Relaxed surfaces of Tl2Hf6N3Cd4 (P3m1)

Miller indices refer to the conventional cell with roughly a = 3.2 Å, c = 29.7 Å. A slab's termination, or an adsorbate's site, needn't be the most stable one. Unless it was free, the lattice is the bulk crystal's, which may come from another functional.

A (0001) slab (4 Cd, 6 Hf, 3 N and 2 Tl atoms), relaxed in RPBE with the first 7 atoms held:
15
Lattice="3.2993 0 0 -1.6496 2.8572 0 0 0 42.6182" pbc="T T F"
Tl 0 0 6.221
Cd 0 1.905 9.134
Hf 0 0 11.605
N 1.65 0.952 12.838
Hf 0 1.905 14.079
Tl 0 0 16.589
Hf 0 1.905 19.097
N 1.65 0.952 20.339
Hf 0 0 21.559
Cd 0 1.905 24.037
Cd 0 0 26.502
Hf 0 1.905 28.979
N 1.65 0.952 30.198
Hf 0 0 31.435
Cd 0 1.905 33.91

A (0001) slab with O added as an adsorbate (16 Cd, 24 Hf, 12 N, 1 O and 8 Tl atoms), relaxed in RPBE with the first 28 atoms held:
61
Lattice="6.5985 0 0 -3.2993 5.7145 0 0 0 42.6182" pbc="T T F"
Tl 0 0 6.221
Tl 3.299 0 6.221
Tl -1.65 2.857 6.221
Tl 1.65 2.857 6.221
Cd 0 1.905 9.134
Cd 3.299 1.905 9.134
Cd -1.65 4.762 9.134
Cd 1.65 4.762 9.134
Hf 0 0 11.605
Hf 3.299 0 11.605
Hf -1.65 2.857 11.605
Hf 1.65 2.857 11.605
N 1.65 0.952 12.838
N 4.949 0.952 12.838
N 0 3.81 12.838
N 3.299 3.81 12.838
Hf 0 1.905 14.079
Hf 3.299 1.905 14.079
Hf -1.65 4.762 14.079
Hf 1.65 4.762 14.079
Tl 0 0 16.589
Tl 3.299 0 16.589
Tl -1.65 2.857 16.589
Tl 1.65 2.857 16.589
Hf 0 1.905 19.097
Hf 3.299 1.905 19.097
Hf -1.65 4.762 19.097
Hf 1.65 4.762 19.097
N 1.65 0.953 20.339
N 4.949 0.953 20.339
N 0 3.81 20.339
N 3.299 3.809 20.339
Hf 0 0 21.559
Hf 3.299 0 21.559
Hf -1.65 2.857 21.559
Hf 1.65 2.857 21.559
Cd 0 1.902 24.036
Cd 3.299 1.905 24.032
Cd -1.652 4.763 24.036
Cd 1.652 4.763 24.036
Cd 0 0 26.501
Cd -1.648 2.858 26.491
Cd 1.648 2.858 26.491
Cd 0 5.713 26.491
Hf 0 1.91 28.973
Hf 3.299 1.905 28.967
Hf -1.645 4.759 28.973
Hf 1.645 4.759 28.973
N 1.648 0.952 30.168
N 4.95 0.952 30.168
N 0 3.81 30.228
N 3.299 3.811 30.168
Hf 0 0 31.412
Hf 3.299 0.013 31.437
Hf 1.661 2.851 31.437
Hf 4.938 2.851 31.437
Cd 0 1.947 33.934
Cd 3.299 1.905 33.885
Cd -1.613 4.741 33.934
Cd 1.613 4.741 33.934
O 0 0 34.963

A (0001) slab with O added as an adsorbate (16 Cd, 24 Hf, 12 N, 1 O and 8 Tl atoms), relaxed in RPBE with the first 28 atoms held:
61
Lattice="6.5985 0 0 -3.2993 5.7145 0 0 0 42.6182" pbc="T T F"
Tl 0 0 6.221
Tl 3.299 0 6.221
Tl -1.65 2.857 6.221
Tl 1.65 2.857 6.221
Cd 0 1.905 9.134
Cd 3.299 1.905 9.134
Cd -1.65 4.762 9.134
Cd 1.65 4.762 9.134
Hf 0 0 11.605
Hf 3.299 0 11.605
Hf -1.65 2.857 11.605
Hf 1.65 2.857 11.605
N 1.65 0.952 12.838
N 4.949 0.952 12.838
N 0 3.81 12.838
N 3.299 3.81 12.838
Hf 0 1.905 14.079
Hf 3.299 1.905 14.079
Hf -1.65 4.762 14.079
Hf 1.65 4.762 14.079
Tl 0 0 16.589
Tl 3.299 0 16.589
Tl -1.65 2.857 16.589
Tl 1.65 2.857 16.589
Hf 0 1.905 19.097
Hf 3.299 1.905 19.097
Hf -1.65 4.762 19.097
Hf 1.65 4.762 19.097
N 1.65 0.952 20.339
N 4.949 0.952 20.34
N 0 3.81 20.34
N 3.299 3.81 20.34
Hf 0 0 21.561
Hf 3.299 0 21.561
Hf -1.65 2.857 21.563
Hf 1.65 2.857 21.561
Cd 0.001 1.904 24.039
Cd 3.298 1.904 24.039
Cd -1.65 4.764 24.039
Cd 1.65 4.762 24.04
Cd -1.65 2.857 26.498
Cd 1.65 2.858 26.5
Cd 0.001 5.714 26.5
Cd 3.298 5.714 26.5
Hf -0.012 1.912 28.977
Hf 3.311 1.912 28.977
Hf -1.65 4.748 28.977
Hf 1.65 4.762 28.971
N 1.65 0.952 30.156
N 4.949 0.972 30.191
N -0.017 3.8 30.191
N 3.316 3.8 30.191
Hf 0.017 0.01 31.381
Hf 3.282 0.01 31.381
Hf 1.65 2.837 31.381
Hf -1.65 2.857 31.591
Cd 1.65 4.762 33.783
Cd 0.007 1.901 33.979
Cd 3.293 1.901 33.979
Cd -1.65 4.77 33.979
O 1.65 0.952 35.113
